Relaxed point defects in Sr3Ga3TaGe2O14 (P321)

Each is one defect in a periodic cell, named by the atoms that it adds and removes. Nearby atoms may have rearranged, and its site needn't be the most stable one. Unless it was free, the lattice is the bulk crystal's, which may come from another functional.

One interstitial H atom (Ga9Ge6HO42Sr9Ta3, charge +1), loosely relaxed in r2SCAN:
70
Lattice="8.3965 0 -5.1175 -4.1982 7.2715 -5.1175 4.1982 7.2715 5.1175" pbc="T T T"
Ga 5.229 5.449 -7.656
Ga 5.236 9.03 -7.657
Ga 2.067 7.275 -7.646
O 4.79 3.915 -6.703
O 0.956 8.442 -6.702
O 6.836 9.358 -6.743
O 2.902 6.364 -6.292
O 5.653 6.653 -6.341
O 4.051 8.907 -6.265
Sr 7.788 7.312 -5.162
Sr 6.561 3.055 -5.089
Sr 2.387 4.204 -5.111
Sr -0.7 7.22 -5.127
Ta 4.219 7.273 -5.111
Sr 2.307 10.267 -5.115
Ta 8.315 14.471 -5.081
Sr 6.774 11.225 -5.045
O 4.139 2.44 -4.086
O -0.008 9.644 -4.146
O 8.453 9.667 -4.098
O -2.825 7.926 -3.97
O 7.084 0.935 -3.886
O 4.077 5.679 -3.936
O 5.691 7.928 -3.932
O 2.937 8.206 -3.904
O 8.193 12.903 -3.897
O 0.609 3.35 -3.457
O -1.609 5.051 -3.481
O 0.954 6.11 -3.472
O 9.363 6.233 -3.518
O 4.84 10.644 -3.512
O 2.568 12.256 -3.526
O 5.09 13.454 -3.472
O 9.129 3.391 -3.423
O 6.79 4.893 -3.302
Ge 8.47 4.901 -2.798
Ge -0.022 4.832 -2.691
Ge 4.174 12.112 -2.748
Ga 2.128 7.245 -2.57
Ga 5.229 9.073 -2.572
Ga 5.179 5.449 -2.488
Ge 4.12 2.406 -2.354
Ge 0.011 9.648 -2.416
Ge 8.4 9.693 -2.364
O 2.533 2.125 -1.581
O 4.68 3.904 -1.563
O 1.035 8.423 -1.627
O 9.37 8.437 -1.574
O 6.79 9.494 -1.625
O 0.563 11.156 -1.641
O 2.946 6.296 -1.23
O 4.058 8.851 -1.181
O 1.337 13.807 -1.16
O 11.046 6.264 -1.07
O 5.671 6.584 -1.138
O -0.034 4.809 -0.953
O 8.714 5.114 -1.023
H 9.592 5.664 -0.975
O 4.159 12.113 -1.012
Sr 2.441 4.16 -0.021
Ta 4.174 7.27 0.001
Sr 2.426 10.37 -0.028
Sr 7.706 7.403 0.051
O 2.877 8.228 1.148
O 3.945 5.7 1.236
O 5.616 7.866 1.242
Ga 5.22 5.436 2.521
Ga 2.175 7.357 2.597
Ga 5.169 9.04 2.577
O 3.845 8.689 3.811

One interstitial H atom (Ga9Ge6HO42Sr9Ta3, charge -1), loosely relaxed in r2SCAN:
70
Lattice="8.3965 0 -5.1175 -4.1982 7.2715 -5.1175 4.1982 7.2715 5.1175" pbc="T T T"
Ga 2.161 7.254 -7.665
Ga 5.212 9.036 -7.674
Ga 5.057 5.48 -7.609
O 4.824 3.814 -6.767
O 0.99 8.419 -6.781
O 6.786 9.499 -6.774
O 3.26 6.093 -6.732
O 5.677 6.633 -6.285
O 3.976 8.831 -6.32
Sr 2.371 4.167 -5.193
Sr 6.6 3.056 -5.148
Sr -0.636 7.288 -5.114
H 2.349 7.285 -5.116
Ta 4.176 7.254 -5.11
Sr 7.752 7.268 -5.128
Sr 2.41 10.322 -5.095
Sr 6.606 11.436 -5.139
O 8.365 9.665 -4.154
O 4.17 2.428 -4.149
O 0.034 9.679 -4.134
O 8.343 12.854 -4.118
O 7.133 0.903 -3.946
O 3.937 5.683 -3.908
O -2.749 7.929 -3.949
O 5.68 7.874 -3.941
O 8.987 3.336 -3.486
O 0.614 3.409 -3.47
O 6.754 5.018 -3.496
O 9.351 6.082 -3.503
O 3.279 8.443 -3.503
O 4.881 10.701 -3.471
O 2.595 12.311 -3.503
O 5.133 13.465 -3.5
O -1.653 5.074 -3.396
O 0.927 6.188 -3.423
Ge 8.354 4.821 -2.731
Ge -0.044 4.879 -2.678
Ge 4.198 12.161 -2.729
Ga 1.028 1.825 -2.554
Ga 5.199 5.485 -2.568
Ga 10.483 7.244 -2.565
Ga 2.146 7.315 -2.572
Ga 5.057 9.03 -2.61
Ge 4.19 2.426 -2.415
Ge 8.318 9.638 -2.418
Ge 0.003 9.705 -2.397
O 6.715 9.449 -1.681
O 2.602 2.232 -1.624
O 4.803 3.908 -1.631
O 9.286 8.344 -1.648
O 0.975 8.44 -1.617
O 0.612 11.199 -1.645
O -0.201 1.57 -1.227
O 11.287 6.318 -1.211
O 2.892 6.385 -1.162
O 5.597 6.63 -1.191
O 1.489 13.932 -1.234
O 8.349 4.829 -0.996
O 4.11 8.988 -0.988
O 4.207 12.207 -0.991
O 0.019 4.824 -0.945
Sr 2.404 4.208 0.009
Ta 4.165 7.332 0.019
Sr 7.711 7.265 -0.013
Ta 0.009 14.506 -0.026
Sr 2.353 10.425 0.068
O 3.987 5.708 1.217
O 5.648 7.889 1.247
O 2.847 8.227 1.211
Ga 5.232 5.503 2.537

One interstitial H atom (Ga18Ge12HO84Sr18Ta6, atomic moments summing to 0.6 μB), loosely relaxed in r2SCAN:
139
Lattice="8.3965 0 -10.235 -4.1982 7.2715 -10.235 4.1982 7.2715 10.235" pbc="T T T"
Ga 5.235 5.459 -17.909
Ga 2.124 7.272 -17.911
O 2.914 6.334 -16.545
O 5.655 6.605 -16.533
O 4.036 8.858 -16.543
Ta 4.198 7.274 -15.346
O 4.029 5.687 -14.157
O 5.66 7.918 -14.157
O 2.91 8.215 -14.159
O 6.806 5.06 -13.724
O 0.982 6.125 -13.726
O 4.815 10.633 -13.727
Ga 5.239 5.474 -12.792
Ga 2.125 7.272 -12.793
Ga 5.238 9.072 -12.792
O 4.816 3.911 -11.861
O 0.984 8.424 -11.866
O 6.803 9.488 -11.859
O 2.912 6.331 -11.428
O 5.66 6.627 -11.427
O 4.029 8.86 -11.426
Sr -0.615 7.274 -10.254
Sr 6.612 3.098 -10.234
Sr 2.414 4.181 -10.228
Ta 4.199 7.272 -10.233
Sr 7.769 7.273 -10.235
Sr 2.417 10.365 -10.23
Sr 6.614 11.451 -10.234
O 4.203 2.424 -9.249
O 0.01 9.686 -9.244
O 8.397 9.695 -9.248
O -2.744 7.943 -9.054
O 7.11 0.942 -9.042
O 4.032 5.684 -9.045
O 5.66 7.919 -9.043
O 2.911 8.213 -9.042
O 8.233 12.962 -9.042
O 9.001 3.37 -8.619
O -1.599 5.032 -8.606
O 6.801 5.065 -8.61
O 1.008 6.105 -8.625
O 4.818 10.635 -8.609
O 5.182 13.396 -8.609
Ge 0.005 4.85 -7.842
Ge 8.396 4.856 -7.84
Ge 4.201 12.121 -7.837
Ga 9.43 1.818 -7.68
Ga 5.237 5.477 -7.676
H -1.017 7.325 -7.674
Ga 2.121 7.272 -7.676
Ga 5.236 9.07 -7.677
Ge 4.202 2.426 -7.516
Ge 0.007 9.695 -7.51
Ge 8.396 9.69 -7.514
O -1.602 9.525 -6.752
O 5.182 1.149 -6.744
O 2.608 2.214 -6.744
O 4.819 3.911 -6.744
O 1.011 8.441 -6.723
O 9.377 8.416 -6.742
O 6.801 9.483 -6.743
O 0.623 11.186 -6.745
O 9.006 11.176 -6.738
O 2.911 6.332 -6.31
O 5.66 6.627 -6.308
O 4.033 8.861 -6.307
O 0.006 4.857 -6.107
O 8.396 4.852 -6.106
O 4.203 12.123 -6.103
Sr 6.614 3.095 -5.118
Sr 2.416 4.182 -5.123
Sr -0.615 7.27 -5.093
Ta 4.2 7.274 -5.119
Sr 7.769 7.272 -5.116
Sr 2.413 10.362 -5.127
Sr 6.614 11.45 -5.117
O 4.201 2.427 -4.133
O 0.001 9.699 -4.128
O 8.4 9.696 -4.131
O 4.029 5.686 -3.925
O 5.66 7.917 -3.925
O 2.912 8.214 -3.923
O 0.618 3.362 -3.493
O 6.803 5.058 -3.491
O 0.987 6.121 -3.486
O 9.378 6.123 -3.492
O 4.815 10.632 -3.493
O 2.606 12.33 -3.493
Ge 0.004 4.846 -2.716
Ge 8.398 4.848 -2.719
Ge 4.201 12.118 -2.721
Ga 1.04 1.8 -2.559
Ga 5.239 5.476 -2.559
Ga 2.128 7.273 -2.556
Ga 10.52 7.273 -2.561
Ga 5.239 9.07 -2.559
Ga 1.042 12.746 -2.559
Ge 4.201 2.429 -2.4
Ge 0.002 9.698 -2.396
Ge 8.399 9.696 -2.398
O 2.606 2.217 -1.627
O 4.817 3.913 -1.624
O 0.981 8.42 -1.627
O 9.378 8.419 -1.627
O 6.804 9.487 -1.627
O 0.619 11.184 -1.624
O -0.171 1.589 -1.195
O 2.913 6.331 -1.189
O 11.305 6.331 -1.194
O 5.662 6.626 -1.192
O 4.031 8.858 -1.193
O 1.462 13.9 -1.192
O 0.003 4.849 -0.984
O 8.399 4.849 -0.986
O 4.199 12.118 -0.988
Sr 2.418 4.181 0.006
Ta 4.204 7.272 0.002
Sr 7.771 7.273 0.001
Sr 2.418 10.358 0
O 4.033 5.686 1.193
O 5.663 7.92 1.193
O 2.914 8.213 1.193
O 6.807 5.063 1.625
O 0.981 6.13 1.625
O 4.817 10.631 1.625
Ga 5.241 5.475 2.56
Ga 2.126 7.273 2.559
Ga 5.24 9.073 2.559
O 2.914 6.334 3.926
O 5.664 6.627 3.927
O 4.032 8.861 3.926
Sr 2.417 4.187 5.117
Ta 4.204 7.274 5.116
Sr 7.772 7.273 5.117
Sr 2.418 10.365 5.114
O 4.031 5.689 6.312
O 5.663 7.919 6.311
O 2.913 8.214 6.309
Ta 4.196 7.272 10.229
